Relaxed point defects in Sn3Te7Ca4 (R-3m)

Each is one defect in a periodic cell, named by the atoms that it adds and removes. Nearby atoms may have rearranged, and its site needn't be the most stable one. Unless it was free, the lattice is the bulk crystal's, which may come from another functional.

One interstitial H atom (Ca28HSn21Te49, charge +1), relaxed in HSE06:
99
Lattice="-8.9775 -7.7747 0 2.2444 -11.6621 0 -4.4887 -2.5916 25.8914" pbc="T T T"
Te -2.27 -9.064 1.848
Te -0.005 -5.242 1.823
Te -4.435 -5.14 1.83
Te -6.729 -16.841 1.856
Te -4.491 -12.951 1.859
Te 0.003 -12.955 1.856
Te -6.779 -9.041 1.934
Ca -9.045 -10.52 3.636
Ca -0.045 -10.334 3.643
Ca -6.633 -6.345 3.642
Ca -6.74 -14.254 3.69
Ca -2.249 -14.221 3.688
Ca -4.513 -10.363 3.697
Ca -2.252 -6.494 3.696
H -8.057 -8.304 4.019
Te -8.958 -7.796 5.432
Te -4.502 -15.509 5.574
Te -6.763 -11.658 5.563
Te -2.262 -11.651 5.562
Te -4.509 -7.759 5.559
Te -0.013 -7.771 5.562
Te -2.285 -3.898 5.57
Sn -9.026 -12.941 7.397
Sn -4.497 -12.908 7.358
Sn -2.213 -9.053 7.418
Sn -4.507 -5.24 7.411
Sn -6.71 -16.688 7.488
Sn -0.129 -13.053 7.491
Sn -6.668 -9.108 7.469
Te -6.717 -14.282 9.251
Te -2.212 -14.231 9.252
Te -8.97 -10.372 9.256
Te -4.498 -10.361 9.271
Te 0.003 -10.363 9.264
Te -6.734 -6.472 9.262
Te -2.24 -6.478 9.264
Ca -8.993 -15.565 11.137
Ca -6.744 -11.644 11.145
Ca -2.232 -11.641 11.143
Ca -8.99 -7.774 11.127
Ca -4.494 -7.76 11.136
Ca -2.228 -3.888 11.137
Ca -4.494 -15.567 11.15
Te -6.744 -16.845 12.944
Te -8.979 -12.963 12.943
Te -4.499 -12.958 12.924
Te -0.007 -12.956 12.945
Te -6.745 -9.06 12.94
Te -4.493 -5.171 12.944
Te -2.264 -9.062 12.955
Ca -8.995 -18.139 14.789
Ca -6.747 -14.251 14.788
Ca -2.262 -14.244 14.786
Ca -8.993 -10.361 14.786
Ca -4.512 -10.363 14.787
Ca -6.749 -6.473 14.789
Ca -2.261 -6.471 14.792
Te -9.002 -15.546 16.626
Te -4.512 -15.542 16.625
Te -11.248 -11.652 16.625
Te -6.757 -11.656 16.624
Te -2.273 -11.656 16.625
Te -9 -7.769 16.624
Te -4.514 -7.768 16.628
Sn -6.745 -16.841 18.48
Sn -8.989 -12.954 18.479
Sn -4.499 -12.956 18.48
Sn -11.233 -9.067 18.479
Sn -6.745 -9.066 18.479
Sn -2.256 -9.064 18.482
Sn -4.498 -5.18 18.481
Te -8.984 -18.134 20.338
Te -11.229 -14.252 20.337
Te -6.737 -14.253 20.335
Te -2.242 -14.247 20.333
Te -8.976 -10.363 20.331
Te -4.489 -10.363 20.337
Te -6.735 -6.484 20.337
Ca -8.992 -15.537 22.172
Ca -4.494 -15.549 22.166
Ca -6.744 -11.661 22.172
Ca -2.259 -11.652 22.174
Ca -11.226 -11.65 22.168
Ca -8.997 -7.77 22.171
Ca -4.504 -7.77 22.175
Te -6.754 -16.832 24.031
Te -4.505 -12.965 24.029
Te -9 -12.944 24.038
Te -11.25 -9.054 24.039
Te -6.777 -9.074 24.05
Te -4.49 -5.17 24.027
Te -11.249 -16.813 24.054
Sn -6.724 -6.445 25.848
Sn -8.98 -18.124 25.874
Sn -11.231 -14.264 25.866
Sn -6.755 -14.258 25.874
Sn -2.256 -14.242 25.883
Sn -4.505 -10.4 25.87
Sn -8.983 -10.343 25.858

One interstitial H atom (Ca28HSn21Te49, atomic moments summing to 0.5 μB), relaxed in HSE06:
99
Lattice="-8.9775 -7.7747 0 2.2444 -11.6621 0 -4.4887 -2.5916 25.8914" pbc="T T T"
Sn -4.492 -15.555 0.003
Sn -2.245 -11.66 0.002
Sn -0.002 -7.758 0.004
Sn -2.251 -3.891 0.005
Te -4.487 -12.958 1.849
Te -6.672 -9.102 1.771
Te -4.492 -5.192 1.848
Te 0.009 -5.171 1.85
Te -6.739 -16.847 1.861
Te -0.002 -12.952 1.857
Te -2.248 -9.06 1.851
Ca -2.258 -14.26 3.704
Ca -6.744 -14.245 3.703
Ca -4.485 -10.366 3.706
Ca -0.026 -10.352 3.7
Ca -8.983 -10.343 3.705
H -7.863 -8.423 3.692
Ca -6.753 -6.486 3.704
Ca -2.253 -6.457 3.702
Te -4.52 -15.546 5.565
Te -2.264 -11.658 5.561
Te -6.749 -11.644 5.552
Te -4.51 -7.766 5.554
Te -0.023 -7.759 5.56
Te -9.065 -7.729 5.645
Te -2.263 -3.863 5.567
Sn -6.78 -16.83 7.45
Sn -4.509 -12.959 7.409
Sn -8.999 -12.939 7.41
Sn -6.734 -9.066 7.432
Sn -2.265 -9.058 7.411
Sn -4.506 -5.168 7.408
Sn -0.034 -12.926 7.453
Te -2.263 -14.252 9.284
Te -6.74 -14.232 9.284
Te -8.984 -10.355 9.275
Te -4.498 -10.359 9.271
Te -0.025 -10.347 9.302
Te -6.741 -6.471 9.272
Te -2.247 -6.472 9.268
Ca -8.991 -15.531 11.129
Ca -4.505 -15.545 11.122
Ca -2.266 -11.66 11.13
Ca -6.745 -11.648 11.123
Ca -8.986 -7.767 11.122
Ca -4.498 -7.767 11.115
Ca -2.255 -3.881 11.116
Te -4.501 -5.176 12.949
Te -6.748 -16.836 12.953
Te -4.51 -12.952 12.957
Te -0.014 -12.951 12.951
Te -8.994 -12.945 12.956
Te -6.746 -9.06 12.954
Te -2.263 -9.063 12.955
Ca -8.996 -18.133 14.781
Ca -6.755 -14.247 14.784
Ca -2.262 -14.247 14.78
Ca -8.996 -10.356 14.782
Ca -4.508 -10.359 14.784
Ca -6.75 -6.471 14.781
Ca -2.264 -6.471 14.782
Te -9.001 -15.54 16.627
Te -4.511 -15.543 16.625
Te -11.244 -11.656 16.626
Te -6.757 -11.655 16.626
Te -2.266 -11.655 16.626
Te -9 -7.767 16.625
Te -4.511 -7.768 16.626
Sn -6.743 -16.841 18.479
Sn -8.988 -12.953 18.481
Sn -4.501 -12.955 18.479
Sn -11.231 -9.068 18.477
Sn -6.746 -9.066 18.48
Sn -2.253 -9.065 18.478
Sn -4.501 -5.181 18.479
Te -8.981 -18.143 20.33
Te -11.225 -14.252 20.332
Te -6.734 -14.254 20.333
Te -2.247 -14.255 20.331
Te -8.981 -10.363 20.335
Te -4.487 -10.362 20.329
Te -6.738 -6.477 20.334
Ca -8.985 -15.557 22.175
Ca -4.497 -15.547 22.188
Ca -11.233 -11.659 22.182
Ca -6.731 -11.654 22.174
Ca -2.252 -11.665 22.181
Ca -8.988 -7.77 22.186
Ca -4.492 -7.768 22.182
Te -11.236 -16.852 24.022
Te -6.751 -16.841 24.034
Te -8.975 -12.962 24
Te -4.501 -12.952 24.033
Te -11.237 -9.071 24.03
Te -6.737 -9.058 24.022
Te -4.501 -5.176 24.031
Sn -11.2 -14.251 25.856
Sn -2.268 -14.243 25.875
Sn -8.97 -10.386 25.856

One interstitial H atom (Ca28HSn21Te49, charge -1), relaxed in HSE06:
99
Lattice="-8.9775 -7.7747 0 2.2444 -11.6621 0 -4.4887 -2.5916 25.8914" pbc="T T T"
Sn -4.492 -15.547 -0.002
Sn -6.732 -11.661 -0.002
Sn -2.245 -11.663 -0.002
Sn 2.244 -11.66 -0.001
Sn -4.489 -7.779 -0.002
Sn -0.002 -7.772 0
Te -6.73 -16.84 1.849
Te -4.48 -12.954 1.847
Te 0.017 -12.96 1.849
Te -6.729 -9.075 1.849
Te -4.479 -5.186 1.841
Te 0.013 -5.183 1.849
Te -2.241 -9.084 1.851
Ca -2.229 -14.253 3.699
Ca -6.723 -14.241 3.719
Ca -8.971 -10.376 3.722
Ca -4.502 -10.364 3.721
Ca 0.001 -10.364 3.721
Ca -6.737 -6.465 3.699
Ca -2.251 -6.488 3.699
Te -4.456 -15.527 5.531
Te -2.262 -11.671 5.53
Te -8.964 -7.774 5.528
Te -4.527 -7.751 5.537
Te -0.009 -7.75 5.529
Te -2.251 -3.924 5.533
Te -6.738 -11.66 5.575
Sn -6.719 -16.817 7.36
Sn 0.01 -12.982 7.363
Sn -2.272 -9.063 7.366
Sn -4.494 -12.968 7.465
Sn -8.987 -12.941 7.469
Sn -6.717 -9.067 7.467
Sn -4.491 -5.179 7.475
Te 0.017 -10.366 9.01
Te -6.75 -14.284 9.292
Te -2.178 -14.204 9.285
Te -4.434 -10.376 9.293
Te -8.979 -10.326 9.293
Te -2.214 -6.552 9.287
Te -6.791 -6.46 9.281
Ca -4.421 -15.482 11.098
Ca -6.726 -11.663 11.115
Ca -4.575 -7.754 11.101
Ca -2.211 -3.972 11.097
Ca -8.969 -15.867 11.241
Ca -1.967 -11.492 11.24
Ca -9.247 -7.621 11.237
H -8.983 -18.143 11.983
Te -8.946 -13.042 12.925
Te -4.431 -12.888 12.924
Te -6.826 -9.057 12.927
Te -4.485 -5.176 12.95
Te -6.508 -16.729 13.031
Te -2.464 -8.949 13.033
Te -2.253 -1.539 13.031
Ca -8.978 -18.139 14.423
Ca -2.297 -14.276 14.8
Ca -6.69 -14.197 14.785
Ca -8.961 -10.433 14.784
Ca -4.571 -10.354 14.789
Ca -6.688 -6.508 14.802
Ca -2.25 -6.423 14.797
Te -8.976 -15.581 16.579
Te -2.234 -11.633 16.584
Te -9.023 -7.766 16.581
Te -4.499 -15.557 16.667
Te -11.243 -11.655 16.669
Te -6.748 -11.661 16.669
Te -4.489 -7.767 16.666
Sn -6.758 -16.859 18.445
Sn -2.219 -9.089 18.443
Sn -11.217 -9.043 18.444
Sn -8.992 -13.009 18.468
Sn -4.442 -12.945 18.467
Sn -6.765 -9.04 18.47
Sn -4.49 -5.185 18.501
Te -8.973 -18.142 20.348
Te -6.719 -14.261 20.328
Te -2.232 -14.25 20.346
Te -8.98 -10.375 20.326
Te -4.484 -10.358 20.327
Te -6.74 -6.483 20.349
Te -11.214 -14.265 20.351
Ca -8.968 -15.546 22.181
Ca -4.493 -15.545 22.179
Ca -11.217 -11.661 22.179
Ca -6.732 -11.664 22.162
Ca -2.253 -11.656 22.18
Ca -8.983 -7.787 22.182
Ca -4.493 -7.779 22.18
Te -11.23 -16.842 24.031
Te -6.741 -16.848 24.031
Te -8.98 -12.953 24.027
Te -4.498 -12.954 24.031
Te -11.234 -9.068 24.032
Te -6.742 -9.075 24.029
Te -4.495 -5.178 24.027
Sn -6.729 -6.48 25.887
